Relaxed structures from a DFT study of the Σ27 (115)[1-10] symmetric tilt grain boundary in CsCl-type RuAl

They can include metastable forms and reference structures, such as a clean host or a free molecule. Learned potentials proposed many of the starting structures, and made any amorphous part.

The cleaved cell (42 Al and 42 Ru atoms, net moment 3.3 μB), relaxed in r2SCAN:
84
Lattice="4.2186 0 0 -2.1093 10.9604 0 0 0 37.6071" pbc="T T F"
Ru 3.166 0.964 6.964
Al 1.056 5.902 7.224
Ru -1.053 10.193 7.465
Al 3.166 3.632 7.686
Ru 1.056 8.374 7.877
Al 1.056 1.669 8.267
Ru -1.053 6.156 8.379
Ru 1.056 4.093 8.983
Al 1.056 10.582 8.983
Al -1.053 8.513 9.38
Ru 3.166 2.048 9.635
Al 1.056 6.544 9.899
Ru 1.056 0.017 10.264
Al 3.166 4.507 10.436
Ru 1.056 8.926 10.82
Al 1.056 2.472 11.058
Ru -1.053 6.902 11.353
Al 3.166 0.44 11.682
Ru 1.056 4.893 11.912
Al -1.053 9.352 12.24
Ru 3.166 2.882 12.483
Al 1.056 7.309 12.8
Ru 1.056 0.849 13.088
Al 3.166 5.277 13.373
Ru 1.056 9.762 13.648
Al 1.056 3.276 13.934
Ru -1.053 7.72 14.212
Al 3.166 1.247 14.501
Ru 1.056 5.684 14.792
Al -1.053 10.185 15.083
Ru 3.166 3.63 15.415
Al 1.056 8.158 15.614
Ru 1.056 1.665 15.985
Al -1.053 6.084 16.214
Ru 1.056 10.655 16.528
Al 1.056 4.048 16.832
Ru -1.053 8.527 17.037
Al 3.166 2.043 17.583
Ru 1.056 6.526 17.613
Al 1.056 0.155 18.012
Ru 3.166 4.442 18.203
Al 1.056 8.944 18.334
Al -1.053 6.798 19.153
Ru 3.166 0.365 19.508
Ru 1.056 2.517 19.511
Al 1.056 4.965 19.478
Ru -1.053 9.195 19.699
Ru 3.166 4.775 20.799
Ru 1.056 6.928 21.049
Al 1.056 9.365 20.951
Al 1.056 0.429 21.066
Al 3.166 2.314 21.289
Al 1.056 4.473 22.187
Ru -1.053 8.923 22.185
Ru 3.166 0.084 22.615
Al -1.053 6.466 22.716
Ru 1.056 2.056 23.003
Ru 3.166 3.998 23.55
Al 1.056 8.53 23.507
Al -1.053 10.632 24.058
Ru 1.056 6.094 24.181
Al 3.166 1.649 24.55
Ru -1.053 8.124 24.847
Al 1.056 3.673 25.046
Ru 1.056 10.185 25.47
Al -1.053 5.665 25.578
Ru 1.056 1.271 25.992
Al 1.056 7.743 26.256
Ru 3.166 3.263 26.484
Al -1.053 9.783 26.879
Ru 1.056 5.312 27.044
Al 3.166 0.898 27.452
Ru -1.053 7.305 27.647
Al 1.056 2.895 27.954
Al 3.166 4.86 28.356
Ru 1.056 9.39 28.36
Ru 1.056 0.429 28.945
Al 1.056 7.012 29.014
Ru 3.166 2.603 29.49
Al -1.053 8.83 29.629
Ru 1.056 4.731 29.923
Al 3.166 0.21 30.121
Ru -1.053 6.203 30.369
Al 1.056 2.278 30.643
